Relaxed structures: Fm-3m Au(111) on Pnma CaTiO3(100)

11 cells of Au(111) on 2 of CaTiO3(100), with [2-31] along [010]; the film is strained by +3.9% and −2.3% in the plane and −1.1% along its normal. The learned potential PET-MAD placed the film on the substrate, for up to three pairs of terminations. DFT then relaxed up to 6 Å on each side of the interface, with the rest of the substrate held and the rest of the film rigid, and the same atoms of each slab alone.

The interface (55 Au, 28 Ca, 84 O and 28 Ti atoms), relaxed in r2SCAN+rVV10:
195
Lattice="0 7.62 0 -10.725 0 0 0 0 43.2" pbc="T T F"
O -7.066 0.098 6.638
O -1.703 0.098 6.638
O -7.066 3.716 6.634
O -1.704 3.716 6.634
O -10.36 1.906 7.29
O -4.997 1.906 7.29
Ca -8.032 5.717 7.393
Ca -2.67 5.717 7.393
O -5.432 5.716 7.515
O -0.069 5.716 7.515
Ti -5.592 0.077 7.587
Ti -0.229 0.077 7.587
Ti -5.592 3.736 7.585
Ti -0.23 3.736 7.585
Ca -8.136 1.908 7.71
Ca -2.773 1.908 7.71
O -9.077 4.031 8.656
O -3.715 4.031 8.656
O -9.077 7.401 8.656
O -3.715 7.401 8.656
O -6.397 0.264 9.208
O -1.035 0.264 9.208
O -6.396 3.547 9.209
O -1.033 3.547 9.209
Ca -10.694 5.715 10.042
Ca -5.332 5.715 10.042
O -8.434 1.906 10.184
O -3.071 1.906 10.184
Ti -8.12 3.816 10.246
Ti -2.758 3.816 10.246
Ti -8.121 7.617 10.245
Ti -2.758 7.617 10.245
O -7.649 5.715 10.342
O -2.286 5.715 10.342
Ca -5.449 1.905 10.569
Ca -0.086 1.905 10.569
O -9.606 4.124 11.412
O -4.244 4.124 11.412
O -9.606 7.306 11.412
O -4.244 7.306 11.412
O -6.922 0.304 11.857
O -1.559 0.304 11.857
O -6.922 3.506 11.857
O -1.559 3.506 11.857
Ca -8.088 5.715 12.775
Ca -2.725 5.715 12.775
O -10.317 1.905 12.9
O -4.954 1.905 12.9
Ti -5.363 0 12.999
Ti 0 0 12.999
Ti -5.363 3.81 12.999
Ti 0 3.81 12.999
O -5.771 5.715 13.098
O -0.408 5.715 13.098
Ca -8 1.905 13.224
Ca -2.637 1.905 13.224
O -9.166 4.114 14.142
O -3.803 4.114 14.142
O -9.166 7.316 14.142
O -3.803 7.316 14.142
O -6.485 0.304 14.579
O -1.122 0.304 14.579
O -6.485 3.506 14.579
O -1.122 3.506 14.579
Ca -10.681 5.715 15.496
Ca -5.319 5.715 15.496
O -8.452 1.905 15.622
O -3.089 1.905 15.622
Ti -8.044 0 15.721
Ti -2.681 0 15.721
Ti -8.044 3.81 15.721
Ti -2.681 3.81 15.721
O -7.636 5.715 15.82
O -2.273 5.715 15.82
Ca -5.406 1.905 15.946
Ca -0.044 1.905 15.946
O -9.603 4.114 16.864
O -4.24 4.114 16.864
O -9.603 7.316 16.864
O -4.24 7.316 16.864
O -6.922 0.304 17.301
O -1.559 0.304 17.301
O -6.922 3.506 17.301
O -1.559 3.506 17.301
Ca -8.088 5.715 18.219
Ca -2.725 5.715 18.219
O -10.317 1.905 18.344
O -4.954 1.905 18.344
Ti -5.363 0 18.443
Ti 0 0 18.443
Ti -5.363 3.81 18.443
Ti 0 3.81 18.443
O -5.771 5.715 18.543
O -0.408 5.715 18.543
Ca -8 1.905 18.668
Ca -2.637 1.905 18.668
O -9.188 4.109 19.576
O -3.828 4.11 19.574
O -9.188 7.322 19.573
O -3.828 7.317 19.57
O -6.501 0.304 20.046
O -1.143 0.305 20.039
O -6.502 3.506 20.047
O -1.142 3.502 20.042
Ca -10.683 5.713 20.862
Ca -5.318 5.713 20.872
O -8.461 1.907 21.08
O -3.111 1.904 21.064
Ti -7.993 0.006 21.202
Ti -2.642 0.014 21.189
Ti -7.999 3.796 21.197
Ti -2.644 3.795 21.189
O -7.674 5.714 21.273
O -2.32 5.712 21.256
Ca -5.412 1.905 21.405
Ca -0.039 1.898 21.378
O -9.725 4.091 22.223
O -4.365 4.084 22.233
O -9.722 7.334 22.211
O -4.363 7.345 22.22
O -7.05 0.261 22.819
O -1.704 0.25 22.805
O -1.706 3.55 22.812
O -7.057 3.555 22.825
Ca -8.019 5.699 23.732
Ca -2.659 5.715 23.679
O -10.559 1.893 23.777
O -5.164 1.908 23.818
Ti -10.606 3.866 23.803
Ti -5.233 3.882 23.836
Ti -10.59 7.545 23.804
Ti -5.207 7.556 23.827
O -5.783 5.726 24.014
O -0.438 5.705 24.026
Ca -8.133 1.901 24.153
Ca -2.752 1.911 24.163
O -9.137 3.928 24.818
O -3.736 4.011 24.82
O -9.125 7.447 24.806
O -3.711 7.454 24.803
Au -6.591 3.83 26.899
Au -10.527 0.352 27.028
Au -1.664 2.465 27
Au -0.777 5.214 27.027
Au -5.721 6.576 27.019
Au -2.641 7.341 27.017
Au -7.498 1.12 27.062
Au -4.705 1.7 27.108
Au -9.525 3.133 27.076
Au -3.674 4.487 27.07
Au -8.513 5.929 27.136
Au -3.997 6.225 29.334
Au -8.878 0.022 29.396
Au -3.027 1.397 29.387
Au -0.074 2.095 29.405
Au -7.892 2.783 29.401
Au -4.983 3.461 29.401
Au -2.057 4.146 29.401
Au -9.87 4.87 29.402
Au -6.913 5.506 29.417
Au -1.089 6.937 29.39
Au -5.944 0.652 29.452
Au -4.316 0.333 31.727
Au -1.391 1.026 31.727
Au -9.191 1.719 31.727
Au -6.266 2.411 31.727
Au -3.341 3.104 31.727
Au -0.416 3.797 31.727
Au -8.216 4.489 31.727
Au -5.291 5.182 31.727
Au -2.366 5.875 31.727
Au -10.166 6.568 31.727
Au -7.241 7.26 31.727
Au -10.481 0.575 34.068
Au -7.556 1.267 34.068
Au -4.631 1.96 34.068
Au -1.706 2.653 34.068
Au -9.506 3.345 34.068
Au -6.581 4.038 34.068
Au -3.656 4.731 34.068
Au -0.731 5.423 34.068
Au -8.531 6.116 34.068
Au -5.606 6.809 34.068
Au -2.681 7.502 34.068
Au -8.848 0.13 36.463
Au -5.923 0.823 36.463
Au -2.998 1.515 36.463
Au -0.073 2.208 36.463
Au -7.873 2.901 36.463
Au -4.948 3.594 36.463
Au -2.023 4.286 36.463
Au -9.823 4.979 36.463
Au -6.898 5.672 36.463
Au -3.973 6.365 36.463
Au -1.048 7.057 36.463

The slab of Pnma CaTiO3(100) alone (28 Ca, 84 O and 28 Ti atoms), relaxed in r2SCAN+rVV10:
140
Lattice="0 7.62 0 -10.725 0 0 0 0 32" pbc="T T F"
O -7.066 0.098 6.922
O -1.703 0.098 6.922
O -7.066 3.716 6.918
O -1.704 3.716 6.918
O -10.36 1.906 7.574
O -4.997 1.906 7.574
Ca -8.032 5.717 7.678
Ca -2.67 5.717 7.678
O -5.432 5.716 7.799
O -0.069 5.716 7.799
Ti -5.592 0.077 7.871
Ti -0.229 0.077 7.871
Ti -5.592 3.736 7.869
Ti -0.23 3.736 7.869
Ca -8.136 1.908 7.994
Ca -2.773 1.908 7.994
O -9.077 4.031 8.94
O -3.715 4.031 8.94
O -9.077 7.401 8.94
O -3.715 7.401 8.94
O -6.397 0.264 9.493
O -1.035 0.264 9.493
O -6.396 3.547 9.493
O -1.033 3.547 9.493
Ca -10.694 5.715 10.326
Ca -5.332 5.715 10.326
O -8.434 1.906 10.469
O -3.071 1.906 10.469
Ti -8.12 3.816 10.53
Ti -2.758 3.816 10.53
Ti -8.121 7.617 10.53
Ti -2.758 7.617 10.53
O -7.649 5.715 10.626
O -2.286 5.715 10.626
Ca -5.449 1.905 10.853
Ca -0.086 1.905 10.853
O -9.606 4.124 11.696
O -4.244 4.124 11.696
O -9.606 7.306 11.697
O -4.244 7.306 11.697
O -6.922 0.304 12.141
O -1.559 0.304 12.141
O -6.922 3.506 12.141
O -1.559 3.506 12.141
Ca -8.088 5.715 13.059
Ca -2.725 5.715 13.059
O -10.317 1.905 13.184
O -4.954 1.905 13.184
Ti -5.363 0 13.284
Ti 0 0 13.284
Ti -5.363 3.81 13.284
Ti 0 3.81 13.284
O -5.771 5.715 13.383
O -0.408 5.715 13.383
Ca -8 1.905 13.508
Ca -2.637 1.905 13.508
O -9.166 4.114 14.426
O -3.803 4.114 14.426
O -9.166 7.316 14.426
O -3.803 7.316 14.426
O -6.485 0.304 14.863
O -1.122 0.304 14.863
O -6.485 3.506 14.863
O -1.122 3.506 14.863
Ca -10.681 5.715 15.781
Ca -5.319 5.715 15.781
O -8.452 1.905 15.907
O -3.089 1.905 15.907
Ti -8.044 0 16.006
Ti -2.681 0 16.006
Ti -8.044 3.81 16.006
Ti -2.681 3.81 16.006
O -7.636 5.715 16.105
O -2.273 5.715 16.105
Ca -5.406 1.905 16.23
Ca -0.044 1.905 16.23
O -9.603 4.114 17.148
O -4.24 4.114 17.148
O -9.603 7.316 17.148
O -4.24 7.316 17.148
O -6.922 0.304 17.585
O -1.559 0.304 17.585
O -6.922 3.506 17.585
O -1.559 3.506 17.585
Ca -8.088 5.715 18.503
Ca -2.725 5.715 18.503
O -10.317 1.905 18.629
O -4.954 1.905 18.629
Ti -5.363 0 18.728
Ti 0 0 18.728
Ti -5.363 3.81 18.728
Ti 0 3.81 18.728
O -5.771 5.715 18.827
O -0.408 5.715 18.827
Ca -8 1.905 18.953
Ca -2.637 1.905 18.953
O -9.19 4.108 19.859
O -3.828 4.107 19.859
O -9.19 7.322 19.859
O -3.828 7.322 19.859
O -6.502 0.319 20.323
O -1.139 0.319 20.322
O -6.502 3.491 20.323
O -1.139 3.491 20.323
Ca -10.668 5.715 21.151
Ca -5.306 5.715 21.151
O -8.468 1.905 21.402
O -3.105 1.905 21.403
Ti -7.988 0.005 21.473
Ti -2.625 0.005 21.473
Ti -7.988 3.804 21.473
Ti -2.625 3.804 21.473
O -7.675 5.715 21.526
O -2.312 5.715 21.525
Ca -5.424 1.904 21.704
Ca -0.061 1.905 21.703
O -9.709 4.09 22.52
O -4.346 4.09 22.52
O -9.708 7.339 22.52
O -4.346 7.339 22.52
O -7.029 0.221 23.074
O -1.667 0.22 23.074
O -7.03 3.589 23.074
O -1.667 3.59 23.074
Ca -7.983 5.715 23.999
Ca -2.62 5.715 24
Ti -10.519 3.892 24.139
Ti -5.157 3.892 24.139
Ti -10.519 7.538 24.139
Ti -5.157 7.538 24.139
O -10.651 1.905 24.189
O -5.288 1.905 24.188
Ca -8.099 1.905 24.317
Ca -2.738 1.905 24.316
O -5.767 5.715 24.437
O -0.404 5.715 24.437
O -9.048 3.913 25.089
O -3.686 3.914 25.089
O -9.048 7.516 25.088
O -3.685 7.516 25.088

The strained slab of Fm-3m Au(111) alone (55 Au atoms), relaxed in r2SCAN+rVV10:
55
Lattice="0 7.62 0 -10.725 0 0 0 0 23.04" pbc="T T F"
Au -10.525 0.325 6.823
Au -7.597 1.019 6.824
Au -4.67 1.713 6.822
Au -1.751 2.404 6.819
Au -9.549 3.095 6.823
Au -6.624 3.789 6.824
Au -3.697 4.484 6.82
Au -0.773 5.173 6.82
Au -8.574 5.866 6.824
Au -5.649 6.561 6.824
Au -2.722 7.252 6.807
Au -5.956 0.628 9.193
Au -3.031 1.319 9.192
Au -0.108 2.012 9.192
Au -7.907 2.705 9.193
Au -4.981 3.398 9.193
Au -2.057 4.091 9.193
Au -9.858 4.783 9.193
Au -6.932 5.476 9.193
Au -4.006 6.17 9.192
Au -1.082 6.86 9.192
Au -8.882 7.554 9.193
Au -4.319 0.237 11.524
Au -1.394 0.93 11.524
Au -9.194 1.623 11.524
Au -6.269 2.315 11.524
Au -3.344 3.008 11.524
Au -0.419 3.701 11.524
Au -8.219 4.394 11.524
Au -5.294 5.086 11.524
Au -2.369 5.779 11.524
Au -10.169 6.472 11.524
Au -7.244 7.164 11.524
Au -10.484 0.479 13.865
Au -7.559 1.171 13.865
Au -4.634 1.864 13.865
Au -1.709 2.557 13.865
Au -9.509 3.249 13.865
Au -6.584 3.942 13.865
Au -3.659 4.635 13.865
Au -0.734 5.327 13.865
Au -8.534 6.02 13.865
Au -5.609 6.713 13.865
Au -2.684 7.406 13.865
Au -8.851 0.034 16.261
Au -5.926 0.727 16.261
Au -3.001 1.419 16.261
Au -0.076 2.112 16.261
Au -7.876 2.805 16.261
Au -4.951 3.498 16.261
Au -2.026 4.19 16.261
Au -9.826 4.883 16.261
Au -6.901 5.576 16.261
Au -3.976 6.269 16.261
Au -1.051 6.961 16.261
